Relaxed surfaces of BaCu9Al4 (Ima2)

Miller indices refer to the conventional cell with roughly a = 11.8 Å, b = 8.4 Å, c = 8.4 Å. A slab's termination, or an adsorbate's site, needn't be the most stable one. Unless it was free, the lattice is the bulk crystal's, which may come from another functional.

A (100) slab with Al8Ba3Cu5 beyond the crystal's formula (Al20Ba6Cu32), relaxed in r2SCAN:
58
Lattice="8.3868 0 0 0 8.3998 0 0 0 27.6612" pbc="T T F"
Ba 0.026 0.018 7.82
Ba 4.168 4.218 7.82
Al 5.117 0.939 8.674
Al 7.463 5.139 8.674
Al 0.961 3.219 8.907
Al 3.232 7.419 8.907
Cu 2.687 1.475 9.501
Cu 6.835 2.715 9.472
Cu 1.506 5.675 9.501
Cu 5.745 6.915 9.472
Cu 4.22 0.008 10.914
Al 6.667 0.572 10.89
Cu 0.511 1.702 10.871
Al 4.645 2.46 10.902
Cu 2.478 3.666 10.878
Cu 8.36 4.207 10.914
Al 5.913 4.771 10.89
Cu 3.682 5.902 10.871
Al 7.935 6.66 10.902
Cu 1.716 7.866 10.878
Cu 2.665 1.48 12.22
Cu 1.529 5.68 12.22
Cu 6.884 2.695 12.255
Cu 5.696 6.895 12.255
Al 1.007 3.238 12.943
Al 3.186 7.438 12.943
Cu 5.167 0.959 13.006
Cu 7.413 5.159 13.006
Ba 4.193 4.184 13.831
Ba 0 8.384 13.831
Cu 3.22 0.959 14.655
Al 7.379 3.238 14.718
Cu 0.974 5.159 14.655
Al 5.201 7.438 14.718
Cu 5.722 1.48 15.441
Cu 1.503 2.695 15.406
Cu 6.858 5.68 15.441
Cu 2.69 6.895 15.406
Cu 4.167 0.008 16.747
Cu 0.027 4.207 16.747
Al 1.72 0.572 16.771
Cu 7.875 1.702 16.791
Al 3.742 2.46 16.759
Cu 5.909 3.666 16.784
Al 2.474 4.771 16.771
Cu 4.705 5.902 16.791
Al 0.451 6.66 16.759
Cu 6.671 7.866 16.784
Cu 5.7 1.475 18.161
Cu 1.551 2.715 18.189
Cu 6.88 5.675 18.161
Cu 2.642 6.915 18.189
Al 7.425 3.219 18.754
Al 5.155 7.419 18.754
Al 3.27 0.939 18.987
Al 0.924 5.139 18.987
Ba 8.361 0.018 19.841
Ba 4.219 4.218 19.841

A (100) slab with Al10Ba5Cu3 beyond the crystal's formula (Al38Ba12Cu66), relaxed in r2SCAN:
116
Lattice="8.3998 0 0 0 16.7735 0 0 0 27.6612" pbc="T T F"
Ba 4.211 4.23 7.823
Ba 0.021 16.738 7.818
Ba 8.351 8.357 7.87
Ba 4.237 12.506 7.858
Al 5.136 0.913 8.678
Al 0.946 3.261 8.671
Al 0.922 11.648 8.681
Al 7.426 5.129 8.891
Al 3.28 7.501 8.875
Cu 5.105 9.283 8.928
Al 7.42 13.532 8.907
Al 3.227 15.788 8.893
Cu 2.72 1.539 9.474
Cu 6.917 2.631 9.467
Cu 1.485 5.706 9.484
Cu 5.674 6.831 9.53
Cu 2.671 9.932 9.499
Cu 6.935 11.041 9.53
Cu 1.48 14.078 9.498
Cu 5.68 15.253 9.491
Cu 4.215 0.007 10.91
Al 6.663 0.442 10.902
Al 0.571 1.711 10.885
Al 4.775 2.459 10.89
Al 2.461 3.735 10.896
Cu 0.013 4.161 10.905
Cu 5.907 4.68 10.877
Cu 3.643 5.906 10.862
Cu 7.862 6.657 10.873
Cu 1.697 7.856 10.86
Al 6.646 8.835 10.869
Al 0.563 10.107 10.912
Al 4.776 10.841 10.864
Al 2.459 12.128 10.901
Cu 0.016 12.563 10.929
Cu 5.903 13.092 10.881
Cu 3.671 14.29 10.878
Cu 7.869 15.054 10.872
Cu 1.71 16.252 10.862
Cu 4.174 8.372 10.977
Cu 2.697 1.496 12.233
Cu 1.476 5.708 12.223
Cu 5.678 6.847 12.213
Cu 1.485 14.113 12.221
Cu 5.686 15.24 12.227
Cu 6.902 2.68 12.256
Cu 2.692 9.882 12.252
Cu 6.895 11.077 12.265
Al 7.442 5.191 12.941
Al 7.449 13.592 12.947
Al 3.239 15.764 12.946
Cu 5.161 0.964 13.01
Cu 0.962 3.215 13
Al 3.217 7.349 12.978
Cu 5.166 9.366 12.999
Cu 0.972 11.602 13.009
Ba 8.378 0.003 13.841
Ba 4.193 4.193 13.831
Ba 8.378 8.384 13.821
Ba 4.193 12.58 13.831
Al 3.217 1.038 14.683
Al 7.442 3.196 14.72
Cu 0.962 5.172 14.662
Cu 5.161 7.423 14.651
Al 3.239 9.396 14.715
Al 7.449 11.569 14.714
Cu 0.972 13.558 14.652
Cu 5.166 15.794 14.662
Cu 5.678 1.539 15.448
Cu 1.476 2.679 15.438
Cu 6.902 5.707 15.405
Cu 2.697 6.89 15.428
Cu 5.686 9.92 15.435
Cu 1.485 11.047 15.44
Cu 6.895 14.083 15.396
Cu 2.692 15.279 15.409
Cu 4.174 0.015 16.685
Cu 0.016 12.597 16.732
Al 0.563 15.053 16.75
Cu 1.697 0.531 16.801
Cu 7.862 1.73 16.788
Cu 3.643 2.481 16.799
Cu 5.907 3.707 16.784
Cu 0.013 4.226 16.756
Al 2.461 4.651 16.766
Al 4.775 5.928 16.771
Al 0.571 6.676 16.776
Al 6.663 7.945 16.759
Cu 4.215 8.379 16.751
Cu 1.71 8.908 16.799
Cu 7.869 10.106 16.789
Cu 3.671 10.87 16.783
Cu 5.903 12.068 16.78
Al 2.459 13.032 16.761
Al 4.776 14.32 16.798
Al 6.646 16.326 16.792
Cu 5.674 1.555 18.131
Cu 6.935 14.12 18.131
Cu 1.485 2.681 18.178
Cu 6.917 5.756 18.194
Cu 2.72 6.848 18.187
Cu 5.68 9.907 18.17
Cu 1.48 11.082 18.163
Cu 2.671 15.229 18.162
Cu 5.105 15.877 18.733
Al 3.28 0.885 18.786
Al 7.426 3.258 18.77
Al 3.227 9.372 18.768
Al 7.42 11.628 18.754
Al 0.946 5.125 18.991
Al 5.136 7.473 18.983
Al 0.922 13.512 18.98
Ba 8.351 0.03 19.791
Ba 4.211 4.157 19.838
Ba 0.021 8.422 19.843
Ba 4.237 12.654 19.803

A (100) slab with Al6Ba3Cu7 beyond the crystal's formula (Al18Ba6Cu34), relaxed in r2SCAN:
58
Lattice="8.3868 0 0 0 8.3998 0 0 0 27.6612" pbc="T T F"
Ba 8.352 0.032 7.863
Ba 4.173 4.154 7.868
Al 7.47 5.13 8.692
Cu 5.096 0.912 8.914
Al 0.947 3.225 8.905
Al 3.306 7.486 8.859
Cu 2.641 1.478 9.523
Cu 6.859 2.742 9.531
Cu 1.522 5.69 9.484
Cu 5.747 6.871 9.49
Al 6.648 0.578 10.853
Cu 0.502 1.702 10.893
Al 4.652 2.448 10.868
Cu 2.483 3.672 10.879
Cu -0.001 4.224 10.938
Al 5.92 4.766 10.914
Cu 3.67 5.908 10.851
Al 7.946 6.664 10.901
Cu 1.727 7.845 10.857
Cu 4.186 8.38 10.959
Cu 2.668 1.483 12.204
Cu 1.534 5.685 12.24
Cu 5.698 6.901 12.239
Cu 6.886 2.699 12.257
Cu 5.175 0.969 12.991
Al 1.019 3.236 12.96
Cu 7.415 5.177 13.019
Al 3.172 7.43 12.968
Ba 4.193 4.188 13.832
Ba 0 8.388 13.829
Cu 3.222 0.977 14.642
Al 7.365 3.231 14.693
Cu 0.982 5.168 14.67
Al 5.212 7.436 14.701
Cu 5.727 1.485 15.422
Cu 1.504 2.701 15.423
Cu 2.693 6.899 15.404
Cu 6.861 5.683 15.457
Cu 4.193 0.024 16.723
Al 1.726 0.566 16.747
Cu 8.379 4.18 16.703
Cu 7.863 1.708 16.81
Al 3.753 2.464 16.76
Cu 5.92 3.645 16.804
Al 2.455 4.778 16.808
Cu 4.695 5.902 16.768
Al 0.459 6.648 16.794
Cu 6.676 7.872 16.782
Cu 6.835 5.678 18.138
Cu 2.666 6.942 18.13
Cu 5.716 1.49 18.178
Cu 1.553 2.672 18.171
Cu 0.903 5.112 18.747
Al 7.5 3.286 18.802
Al 5.14 7.425 18.756
Al 3.277 0.931 18.97
Ba 4.159 4.232 19.799
Ba 8.366 8.354 19.793

A (100) slab with Al6Ba5Cu7 beyond the crystal's formula (Al34Ba12Cu70), relaxed in r2SCAN:
116
Lattice="8.3998 0 0 0 16.7735 0 0 0 27.6612" pbc="T T F"
Ba 8.378 0.076 7.899
Ba 4.163 4.136 7.896
Ba 8.345 8.335 7.858
Ba 4.239 12.542 7.854
Al 0.931 11.655 8.675
Al 7.487 5.046 8.846
Al 3.296 7.507 8.838
Cu 5.102 0.897 8.925
Cu 0.911 3.291 8.922
Cu 5.119 9.28 8.907
Al 7.443 13.541 8.887
Al 3.292 15.883 8.86
Cu 6.895 2.655 9.549
Cu 1.49 5.753 9.504
Cu 5.689 6.808 9.504
Cu 2.678 9.931 9.486
Cu 6.942 11.048 9.514
Cu 1.498 14.103 9.477
Cu 5.684 15.219 9.526
Cu 2.697 1.524 9.554
Al 4.783 10.832 10.846
Al 6.645 0.447 10.88
Al 0.568 1.741 10.885
Al 4.767 2.443 10.888
Al 2.441 3.739 10.873
Cu 5.902 4.701 10.874
Cu 3.646 5.909 10.857
Cu 7.851 6.663 10.852
Cu 1.708 7.874 10.857
Al 6.649 8.833 10.855
Al 0.566 10.111 10.899
Al 2.468 12.133 10.889
Cu 0.025 12.573 10.918
Cu 5.913 13.078 10.882
Cu 3.655 14.296 10.86
Cu 7.872 15.057 10.872
Cu 1.708 16.238 10.864
Cu 8.385 4.218 10.977
Cu 4.182 8.364 10.952
Cu 4.189 16.742 10.984
Cu 6.896 2.692 12.249
Cu 1.48 5.724 12.221
Cu 5.678 6.86 12.211
Cu 2.705 9.891 12.225
Cu 1.487 14.101 12.231
Cu 5.692 15.236 12.232
Cu 2.694 1.49 12.252
Cu 6.906 11.072 12.258
Al 7.454 13.585 12.947
Cu 5.176 0.976 13.017
Cu 0.976 3.213 13.008
Al 7.416 5.225 12.979
Al 3.221 7.364 12.967
Cu 5.172 9.362 12.989
Cu 0.978 11.602 12.999
Al 3.229 15.733 12.989
Ba 8.381 -0.002 13.829
Ba 4.182 4.193 13.831
Ba 8.381 8.388 13.832
Ba 4.203 12.58 13.831
Cu 5.176 7.411 14.644
Al 3.221 1.023 14.694
Al 7.416 3.162 14.682
Cu 0.976 5.174 14.653
Al 3.229 9.427 14.673
Al 7.454 11.575 14.714
Cu 0.978 13.558 14.662
Cu 5.172 15.799 14.672
Cu 5.678 1.527 15.45
Cu 1.48 2.662 15.44
Cu 6.896 5.695 15.412
Cu 2.694 6.896 15.409
Cu 5.692 9.924 15.429
Cu 1.487 11.06 15.431
Cu 6.906 14.088 15.403
Cu 2.705 15.27 15.437
Cu 4.182 0.023 16.709
Cu 8.385 4.169 16.684
Cu 4.189 8.418 16.677
Cu 0.025 12.587 16.744
Cu 1.708 0.512 16.804
Cu 7.851 1.724 16.809
Cu 3.646 2.478 16.805
Cu 5.902 3.685 16.788
Al 2.441 4.648 16.789
Al 4.767 5.944 16.774
Al 0.568 6.645 16.776
Al 6.645 7.939 16.782
Cu 1.708 8.922 16.797
Cu 7.872 10.103 16.79
Cu 3.655 10.864 16.802
Cu 5.913 12.082 16.779
Al 2.468 13.027 16.772
Al 4.783 14.328 16.815
Al 0.566 15.049 16.762
Al 6.649 16.327 16.806
Cu 6.895 5.732 18.113
Cu 2.697 6.863 18.107
Cu 5.684 9.942 18.135
Cu 6.942 14.113 18.147
Cu 5.689 1.578 18.157
Cu 1.49 2.634 18.157
Cu 1.498 11.057 18.184
Cu 2.678 15.229 18.175
Cu 0.911 5.096 18.739
Cu 5.102 7.489 18.736
Al 3.296 0.88 18.824
Al 7.487 3.341 18.815
Al 3.292 9.278 18.801
Al 7.443 11.619 18.774
Cu 5.119 15.88 18.754
Al 0.931 13.505 18.986
Ba 8.345 0.051 19.803
Ba 4.163 4.251 19.765
Ba 8.378 8.311 19.762
Ba 4.239 12.618 19.808

A (100) slab with Ba2 beyond the crystal's formula (Al16Ba6Cu36), relaxed in r2SCAN:
58
Lattice="8.3868 0 0 0 8.3998 0 0 0 27.6612" pbc="T T F"
Ba 4.242 4.172 7.892
Ba 8.339 8.372 7.892
Al 0.874 3.3 8.839
Al 3.319 7.5 8.839
Cu 5.09 0.916 8.913
Cu 7.49 5.115 8.913
Cu 2.622 1.496 9.504
Cu 6.859 2.7 9.541
Cu 1.571 5.696 9.504
Cu 5.721 6.9 9.541
Al 6.636 0.571 10.876
Cu 0.512 1.708 10.87
Al 4.643 2.447 10.867
Cu 2.475 3.652 10.854
Al 5.944 4.771 10.876
Cu 3.682 5.908 10.87
Al 7.938 6.647 10.867
Cu 1.719 7.852 10.854
Cu 0.03 4.192 10.97
Cu 4.163 8.391 10.97
Cu 2.663 1.484 12.223
Cu 6.887 2.701 12.244
Cu 1.53 5.684 12.223
Cu 5.694 6.901 12.244
Cu 5.173 0.98 13.004
Al 1.03 3.224 12.978
Cu 7.407 5.18 13.004
Al 3.163 7.424 12.978
Ba 4.193 4.186 13.831
Ba 0 8.386 13.831
Cu 3.213 0.98 14.657
Al 7.357 3.224 14.683
Cu 0.98 5.18 14.657
Al 5.224 7.424 14.683
Cu 5.723 1.484 15.438
Cu 1.5 2.701 15.417
Cu 6.857 5.684 15.438
Cu 2.693 6.901 15.417
Cu 8.357 4.192 16.691
Cu 4.224 8.391 16.691
Al 1.75 0.571 16.785
Cu 7.875 1.708 16.791
Al 3.744 2.447 16.794
Cu 5.912 3.652 16.807
Al 2.443 4.771 16.785
Cu 4.705 5.908 16.791
Al 0.449 6.647 16.794
Cu 6.668 7.852 16.807
Cu 1.528 2.7 18.12
Cu 2.665 6.9 18.12
Cu 5.764 1.496 18.157
Cu 6.816 5.696 18.157
Cu 3.297 0.916 18.748
Cu 0.897 5.115 18.748
Al 7.513 3.3 18.823
Al 5.067 7.5 18.823
Ba 4.145 4.172 19.77
Ba 0.048 8.372 19.77

A (100) slab with Al2Ba5Cu11 beyond the crystal's formula (Al30Ba12Cu74), relaxed in r2SCAN:
116
Lattice="8.3998 0 0 0 16.7735 0 0 0 27.6612" pbc="T T F"
Ba 4.168 4.137 7.89
Ba 8.378 8.423 7.888
Ba 4.305 12.563 7.925
Ba 8.324 16.712 7.929
Al 7.496 5.062 8.84
Al 3.301 7.509 8.837
Al 3.292 15.895 8.83
Cu 5.107 0.89 8.925
Cu 0.907 3.282 8.909
Cu 5.126 9.293 8.906
Cu 0.908 11.7 8.902
Cu 7.471 13.483 8.891
Cu 2.691 1.517 9.54
Cu 6.895 2.66 9.546
Cu 1.495 5.757 9.504
Cu 5.699 6.821 9.496
Cu 2.713 9.919 9.532
Cu 6.922 11.04 9.541
Cu 1.511 14.138 9.511
Cu 5.663 15.223 9.564
Cu 3.655 5.911 10.846
Cu 7.855 6.663 10.849
Al 6.633 0.463 10.888
Al 0.568 1.743 10.873
Al 4.761 2.446 10.882
Al 2.444 3.738 10.865
Cu 5.908 4.707 10.867
Cu 1.71 7.88 10.86
Al 6.657 8.829 10.874
Al 0.579 10.141 10.884
Al 4.778 10.832 10.881
Al 2.449 12.125 10.874
Cu 8.383 12.625 10.928
Cu 5.915 13.1 10.877
Cu 3.647 14.297 10.875
Cu 7.836 15.051 10.854
Cu 1.693 16.254 10.875
Cu 8.391 4.216 10.967
Cu 4.204 8.358 10.962
Cu 4.16 16.75 10.988
Cu 6.895 2.693 12.249
Cu 1.487 5.724 12.218
Cu 5.685 6.849 12.223
Cu 2.706 9.893 12.231
Cu 6.916 11.082 12.234
Cu 1.479 14.101 12.217
Cu 5.684 15.252 12.238
Cu 2.689 1.508 12.265
Cu 5.172 0.975 13.01
Cu 0.97 3.215 13.004
Al 7.428 5.218 12.972
Al 3.225 7.365 12.965
Cu 5.181 9.374 12.997
Cu 0.983 11.61 12.992
Al 7.443 13.599 12.979
Al 3.211 15.734 12.996
Ba 4.179 4.193 13.831
Ba 8.384 8.389 13.832
Ba 4.209 12.58 13.831
Ba 8.384 16.771 13.83
Al 3.225 1.022 14.697
Al 7.428 3.168 14.689
Cu 0.97 5.172 14.657
Cu 5.172 7.412 14.651
Al 3.211 9.427 14.665
Al 7.443 11.561 14.682
Cu 0.983 13.55 14.669
Cu 5.181 15.787 14.664
Cu 5.685 1.537 15.438
Cu 1.487 2.662 15.444
Cu 6.895 5.693 15.412
Cu 2.689 6.879 15.396
Cu 5.684 9.908 15.423
Cu 1.479 11.059 15.444
Cu 6.916 14.078 15.427
Cu 2.706 15.267 15.431
Cu 4.204 0.029 16.7
Cu 8.391 4.171 16.694
Cu 4.16 8.411 16.673
Cu 8.383 12.535 16.734
Cu 1.71 0.507 16.802
Cu 7.855 1.724 16.812
Cu 3.655 2.476 16.815
Cu 5.908 3.68 16.794
Al 2.444 4.649 16.796
Al 4.761 5.941 16.779
Al 0.568 6.644 16.788
Al 6.633 7.924 16.773
Cu 1.693 8.907 16.786
Cu 7.836 10.109 16.807
Cu 3.647 10.863 16.786
Cu 5.915 12.06 16.784
Al 2.449 13.036 16.788
Al 4.778 14.329 16.78
Al 0.579 15.019 16.777
Al 6.657 16.331 16.787
Cu 6.895 5.726 18.115
Cu 2.691 6.87 18.121
Cu 5.663 9.937 18.097
Cu 6.922 14.12 18.12
Cu 2.713 15.241 18.129
Cu 5.699 1.566 18.165
Cu 1.495 2.629 18.157
Cu 1.511 11.022 18.15
Cu 5.107 7.497 18.736
Al 3.301 0.878 18.824
Al 7.496 3.325 18.822
Cu 0.907 5.105 18.752
Al 3.292 9.265 18.831
Cu 7.471 11.677 18.77
Cu 0.908 13.461 18.759
Cu 5.126 15.867 18.755
Ba 8.324 8.449 19.732
Ba 4.305 12.597 19.736
Ba 4.168 4.249 19.771
Ba 8.378 16.737 19.774

A (100) slab with Al4Ba5Cu7 beyond the crystal's formula (Al32Ba12Cu70), relaxed in r2SCAN:
114
Lattice="8.3998 0 0 0 16.7735 0 0 0 27.6612" pbc="T T F"
Ba 8.347 0.07 7.884
Ba 4.171 4.142 7.9
Ba 8.379 8.419 7.932
Ba 4.173 12.54 7.929
Al 7.5 5.063 8.844
Al 7.437 13.512 8.839
Al 3.275 15.904 8.83
Cu 5.099 0.9 8.919
Cu 0.911 3.3 8.918
Al 3.309 7.509 8.854
Cu 5.133 9.289 8.923
Cu 2.687 1.53 9.539
Cu 1.498 5.766 9.512
Cu 5.708 6.816 9.507
Cu 1.466 14.204 9.538
Cu 5.653 15.227 9.532
Cu 6.893 2.664 9.55
Cu 6.866 11.073 9.561
Cu 2.767 9.862 9.651
Cu 0.047 12.564 10.812
Cu 3.643 14.279 10.836
Al 6.637 0.443 10.87
Al 0.561 1.757 10.882
Al 4.764 2.438 10.883
Al 2.445 3.745 10.871
Cu 5.907 4.705 10.876
Cu 3.661 5.909 10.859
Cu 7.853 6.664 10.86
Cu 1.707 7.881 10.875
Al 6.674 8.848 10.869
Al 0.584 10.163 10.864
Al 4.769 10.839 10.905
Al 2.435 12.116 10.86
Cu 5.921 13.091 10.882
Cu 7.841 15.041 10.856
Cu 1.682 16.282 10.897
Cu 8.388 4.222 10.975
Cu 4.243 8.329 11
Cu 4.155 16.745 10.975
Cu 6.893 2.685 12.25
Cu 1.489 5.731 12.223
Cu 6.924 11.1 12.231
Cu 1.471 14.091 12.206
Cu 5.681 15.231 12.208
Cu 2.694 1.516 12.254
Cu 5.704 6.848 12.253
Cu 2.704 9.877 12.264
Al 7.456 13.573 12.934
Cu 5.169 0.962 12.996
Cu 0.981 3.217 13.004
Al 7.44 5.217 12.982
Al 3.221 7.367 12.987
Cu 5.197 9.384 13.013
Cu 0.964 11.617 12.99
Al 3.221 15.719 12.973
Ba 4.193 4.193 13.831
Ba 8.382 8.402 13.836
Ba 4.187 12.58 13.831
Ba 8.382 16.758 13.826
Cu 5.197 15.777 14.648
Al 3.221 1.02 14.674
Al 7.44 3.17 14.679
Cu 0.981 5.169 14.658
Cu 5.169 7.425 14.665
Al 3.221 9.441 14.689
Al 7.456 11.587 14.727
Cu 0.964 13.544 14.671
Cu 5.704 1.539 15.408
Cu 1.489 2.655 15.439
Cu 6.893 5.702 15.411
Cu 2.694 6.871 15.407
Cu 6.924 14.061 15.43
Cu 2.704 15.283 15.398
Cu 5.681 9.929 15.453
Cu 1.471 11.069 15.455
Cu 4.243 0.058 16.661
Cu 8.388 4.165 16.686
Cu 4.155 8.415 16.687
Cu 1.707 0.505 16.786
Cu 7.853 1.722 16.801
Cu 3.661 2.478 16.802
Cu 5.907 3.681 16.785
Al 2.445 4.642 16.79
Al 4.764 5.948 16.779
Al 0.561 6.629 16.779
Al 6.637 7.944 16.792
Cu 1.682 8.878 16.764
Cu 7.841 10.119 16.805
Cu 3.643 10.881 16.825
Cu 5.921 12.069 16.779
Cu 0.047 12.596 16.849
Al 2.435 13.044 16.801
Al 4.769 14.322 16.756
Al 0.584 14.997 16.797
Al 6.674 16.312 16.792
Cu 2.767 15.299 18.01
Cu 1.498 2.621 18.149
Cu 6.893 5.723 18.111
Cu 2.687 6.856 18.123
Cu 5.653 9.933 18.129
Cu 1.466 10.956 18.123
Cu 6.866 14.087 18.1
Cu 5.708 1.571 18.154
Cu 0.911 5.087 18.743
Cu 5.099 7.487 18.742
Cu 5.133 15.871 18.739
Al 3.309 0.878 18.807
Al 7.5 3.323 18.817
Al 3.275 9.256 18.831
Al 7.437 11.649 18.823
Ba 4.173 12.62 19.732
Ba 8.379 16.741 19.729
Ba 4.171 4.244 19.761
Ba 8.347 8.316 19.777

A (100) slab with Ba4Cu2 beyond the crystal's formula (Al32Ba12Cu74), relaxed in r2SCAN:
118
Lattice="8.3998 0 0 0 16.7735 0 0 0 29.3607" pbc="T T F"
Cu 1.006 13.648 8.255
Ba 8.341 0.077 8.696
Ba 4.162 4.141 8.737
Ba 8.371 8.441 8.727
Ba 4.197 12.49 8.684
Al 7.494 5.069 9.685
Al 3.297 7.509 9.693
Cu 0.924 11.674 9.713
Al 7.425 13.471 9.677
Al 3.285 15.891 9.665
Cu 5.099 0.899 9.759
Cu 0.907 3.299 9.761
Cu 5.118 9.276 9.767
Cu 1.492 5.764 10.348
Cu 5.696 6.816 10.348
Cu 2.69 1.526 10.383
Cu 6.891 2.669 10.393
Cu 2.708 9.91 10.396
Cu 6.905 11.05 10.406
Cu 5.674 15.212 10.352
Cu 1.532 14.186 10.462
Al 6.643 0.449 11.712
Al 0.565 1.754 11.724
Al 4.763 2.443 11.728
Al 2.442 3.744 11.714
Cu 5.904 4.707 11.719
Cu 3.65 5.911 11.703
Cu 7.852 6.667 11.7
Cu 1.704 7.875 11.718
Al 6.654 8.835 11.716
Al 0.572 10.143 11.714
Al 4.776 10.828 11.723
Al 2.454 12.131 11.709
Cu 5.906 13.09 11.72
Cu 3.677 14.3 11.723
Cu 7.851 15.057 11.698
Cu 1.707 16.284 11.743
Cu 8.387 4.227 11.819
Cu 4.194 8.354 11.822
Cu 8.396 12.615 11.782
Cu 4.182 16.746 11.812
Cu 2.699 1.504 13.095
Cu 6.898 2.693 13.09
Cu 1.482 5.722 13.074
Cu 5.685 6.859 13.07
Cu 2.701 9.885 13.09
Cu 6.912 11.082 13.101
Cu 1.49 14.106 13.095
Cu 5.692 15.247 13.069
Al 7.422 5.224 13.828
Al 3.227 7.352 13.826
Cu 0.978 11.609 13.829
Al 7.446 13.603 13.816
Al 3.237 15.745 13.832
Cu 5.178 0.977 13.854
Cu 0.977 3.217 13.853
Cu 5.189 9.369 13.852
Ba 8.391 -0.002 14.678
Ba 4.187 4.193 14.68
Ba 8.391 8.388 14.683
Ba 4.193 12.58 14.68
Al 3.227 1.035 15.535
Al 7.422 3.163 15.532
Cu 0.977 5.17 15.508
Cu 5.178 7.409 15.507
Al 3.237 9.416 15.528
Al 7.446 11.558 15.544
Cu 0.978 13.552 15.532
Cu 5.189 15.792 15.509
Cu 5.685 1.528 16.291
Cu 1.482 2.665 16.287
Cu 6.898 5.694 16.271
Cu 2.699 6.883 16.265
Cu 5.692 9.913 16.291
Cu 1.49 11.054 16.266
Cu 6.912 14.078 16.26
Cu 2.701 15.275 16.271
Cu 4.194 0.032 17.539
Cu 8.387 4.16 17.542
Cu 4.182 8.415 17.548
Cu 1.704 0.512 17.642
Cu 5.904 3.679 17.642
Al 2.442 4.643 17.646
Al 4.763 5.944 17.633
Al 0.565 6.632 17.636
Al 6.643 7.938 17.649
Cu 1.707 8.876 17.618
Cu 3.677 10.86 17.637
Cu 5.906 12.071 17.64
Cu 8.396 12.545 17.579
Al 4.776 14.332 17.637
Al 0.572 15.017 17.647
Al 6.654 16.325 17.644
Cu 7.852 1.719 17.66
Cu 3.65 2.476 17.658
Cu 7.851 10.103 17.662
Al 2.454 13.029 17.652
Cu 1.532 10.974 18.899
Cu 5.696 1.571 19.013
Cu 1.492 2.622 19.013
Cu 6.891 5.718 18.967
Cu 2.69 6.861 18.977
Cu 5.674 9.948 19.009
Cu 6.905 14.11 18.955
Cu 2.708 15.25 18.965
Cu 0.907 5.087 19.6
Cu 5.099 7.488 19.602
Cu 0.924 13.487 19.648
Cu 5.118 15.885 19.594
Al 3.297 0.878 19.667
Al 7.494 3.318 19.676
Al 3.285 9.269 19.695
Al 7.425 11.689 19.684
Ba 4.162 4.245 20.624
Ba 8.371 16.72 20.633
Ba 8.341 8.31 20.665
Ba 4.197 12.67 20.677
Cu 1.006 11.513 21.106

A (100) slab with Al2Ba5Cu9 beyond the crystal's formula (Al30Ba12Cu72), relaxed in r2SCAN:
114
Lattice="8.3998 0 0 0 16.7735 0 0 0 27.6612" pbc="T T F"
Ba 4.163 4.112 7.893
Ba 8.381 8.384 7.899
Ba 4.387 12.581 8.011
Ba 8.324 16.693 8
Al 7.493 5.048 8.836
Al 3.31 7.489 8.838
Al 3.297 15.891 8.844
Cu 5.098 0.885 8.946
Cu 0.899 3.268 8.912
Cu 5.144 9.281 8.907
Cu 1.007 11.612 8.931
Cu 1.495 5.748 9.498
Cu 5.702 6.804 9.49
Cu 2.739 9.894 9.53
Cu 2.679 1.513 9.551
Cu 6.886 2.655 9.551
Cu 6.944 10.974 9.607
Cu 1.57 14.128 9.558
Cu 5.612 15.274 9.68
Cu 8.322 12.687 10.744
Cu 3.654 5.9 10.847
Cu 7.86 6.654 10.85
Al 6.621 0.477 10.91
Al 0.56 1.744 10.887
Al 4.749 2.452 10.891
Al 2.432 3.735 10.867
Cu 5.906 4.701 10.867
Cu 1.711 7.871 10.855
Al 6.658 8.801 10.887
Al 0.578 10.134 10.9
Al 4.786 10.82 10.895
Al 2.447 12.125 10.898
Cu 5.919 13.101 10.894
Cu 3.655 14.292 10.925
Cu 7.827 15.053 10.864
Cu 1.678 16.252 10.897
Cu 4.122 0.001 11.029
Cu 8.386 4.214 10.965
Cu 4.207 8.346 10.954
Cu 1.481 5.722 12.221
Cu 5.681 6.838 12.22
Cu 2.702 9.895 12.218
Cu 6.936 11.085 12.24
Cu 1.464 14.079 12.214
Cu 2.667 1.524 12.293
Cu 6.884 2.696 12.254
Cu 5.682 15.253 12.262
Al 7.472 13.565 12.946
Cu 5.166 0.985 13.026
Cu 0.953 3.222 13.007
Al 7.421 5.214 12.97
Al 3.218 7.365 12.953
Cu 5.173 9.362 12.989
Cu 0.961 11.632 12.953
Al 3.197 15.729 13.02
Ba 4.171 4.193 13.831
Ba 8.373 8.394 13.836
Ba 4.225 12.58 13.831
Ba 8.373 16.766 13.825
Cu 5.166 7.401 14.636
Al 3.197 9.431 14.642
Al 3.218 1.022 14.708
Al 7.421 3.173 14.692
Cu 0.953 5.165 14.654
Al 7.472 11.595 14.715
Cu 0.961 13.528 14.708
Cu 5.173 15.798 14.672
Cu 5.681 1.549 15.441
Cu 1.481 2.665 15.44
Cu 6.884 5.691 15.407
Cu 2.667 6.863 15.368
Cu 5.682 9.907 15.4
Cu 1.464 11.081 15.447
Cu 6.936 14.076 15.421
Cu 2.702 15.265 15.443
Cu 4.122 8.386 16.632
Cu 4.207 0.04 16.707
Cu 8.386 4.173 16.696
Cu 3.655 10.868 16.736
Cu 1.711 0.516 16.807
Cu 7.86 1.733 16.811
Cu 3.654 2.487 16.814
Cu 5.906 3.685 16.794
Al 2.432 4.652 16.794
Al 4.749 5.935 16.77
Al 0.56 6.643 16.774
Al 6.621 7.909 16.751
Cu 1.678 8.908 16.765
Cu 7.827 10.107 16.797
Cu 5.919 12.06 16.768
Al 2.447 13.035 16.763
Al 4.786 14.34 16.766
Al 0.578 15.026 16.761
Al 6.658 16.359 16.774
Cu 8.322 12.473 16.917
Cu 5.612 9.886 17.981
Cu 6.886 5.732 18.11
Cu 2.679 6.874 18.111
Cu 1.57 11.032 18.104
Cu 6.944 14.186 18.054
Cu 2.739 15.266 18.131
Cu 5.702 1.583 18.171
Cu 1.495 2.639 18.164
Cu 0.899 5.118 18.749
Cu 5.098 7.502 18.715
Cu 1.007 13.548 18.73
Al 3.31 0.898 18.824
Al 7.493 3.339 18.825
Al 3.297 9.27 18.817
Cu 5.144 15.879 18.754
Ba 8.324 8.467 19.661
Ba 4.387 12.579 19.65
Ba 8.381 0.003 19.762
Ba 4.163 4.275 19.768
